Relaxed structures: Ni(111) on N-ended TaN(10−12) (tungsten carbide structure)

The metal film is strained to fit the substrate, and the learned potential PET-MAD placed it. DFT then relaxed the substrate's upper half and the film's two nearest planes, with the rest of the film rigid.

The strained film alone (40 Ni atoms), relaxed in r2SCAN+rVV10:
40
Lattice="6.5292 0 0 2.5851 7.8549 0 0 0 26.6349" pbc="T T F"
Ni 2.776 0.208 15.928
Ni 0.423 0.994 15.928
Ni 4.599 1.779 15.928
Ni 2.246 2.565 15.928
Ni 6.422 3.35 15.928
Ni 4.069 4.136 15.928
Ni 1.716 4.921 15.928
Ni 5.892 5.707 15.928
Ni 3.539 6.492 15.928
Ni 7.714 7.278 15.928
Ni 4.157 0.435 17.92
Ni 1.804 1.22 17.92
Ni 5.98 2.006 17.92
Ni 3.627 2.791 17.92
Ni 1.274 3.577 17.92
Ni 5.45 4.362 17.92
Ni 3.097 5.148 17.92
Ni 7.273 5.933 17.92
Ni 4.92 6.718 17.92
Ni 2.567 7.504 17.92
Ni 5.54 0.657 19.921
Ni 3.187 1.443 19.921
Ni 0.834 2.228 19.921
Ni 5.01 3.014 19.921
Ni 2.657 3.799 19.921
Ni 6.833 4.585 19.921
Ni 4.48 5.37 19.921
Ni 2.126 6.156 19.921
Ni 6.302 6.941 19.921
Ni 3.949 7.727 19.921
Ni 2.756 0.134 21.923
Ni 0.403 0.919 21.923
Ni 4.579 1.705 21.923
Ni 2.226 2.49 21.923
Ni 6.402 3.276 21.923
Ni 4.049 4.061 21.923
Ni 1.696 4.847 21.923
Ni 5.872 5.632 21.923
Ni 3.518 6.418 21.923
Ni 7.694 7.203 21.923

The substrate's slab alone (21 N and 21 Ta atoms), relaxed in r2SCAN+rVV10:
42
Lattice="6.5292 0 0 2.5851 7.8549 0 0 0 26.6349" pbc="T T F"
Ta 0.107 0.052 5.5
Ta 5.322 2.67 5.5
Ta 4.007 5.289 5.5
N 0.755 2.019 6.297
N 5.97 4.637 6.297
N 4.655 7.255 6.297
Ta 4.038 0.389 6.587
Ta 2.724 3.007 6.587
Ta 7.938 5.625 6.587
N 4.684 2.351 7.479
N 3.369 4.969 7.479
N 8.583 7.588 7.479
Ta 1.413 0.71 7.897
Ta 6.628 3.328 7.897
Ta 5.313 5.946 7.897
N 3.362 0.049 8.696
N 2.048 2.667 8.696
N 7.262 5.286 8.696
Ta 5.303 1.024 9.161
Ta 3.988 3.642 9.161
Ta 2.674 6.26 9.161
N 0.711 0.357 10.017
N 5.925 2.975 10.017
N 4.61 5.593 10.017
Ta 2.654 1.333 10.377
Ta 1.339 3.951 10.377
Ta 6.553 6.569 10.376
N 4.593 0.667 11.14
N 3.278 3.285 11.141
N 1.963 5.904 11.14
Ta 6.59 1.671 11.764
Ta 5.275 4.289 11.766
Ta 3.96 6.907 11.765
N 1.985 0.997 12.372
N 7.2 3.616 12.372
N 5.885 6.234 12.372
Ta 3.853 1.935 12.884
Ta 2.538 4.553 12.884
Ta 7.753 7.173 12.884
N 4.063 3.682 13.647
N 5.37 1.06 13.65
N 2.745 6.296 13.651
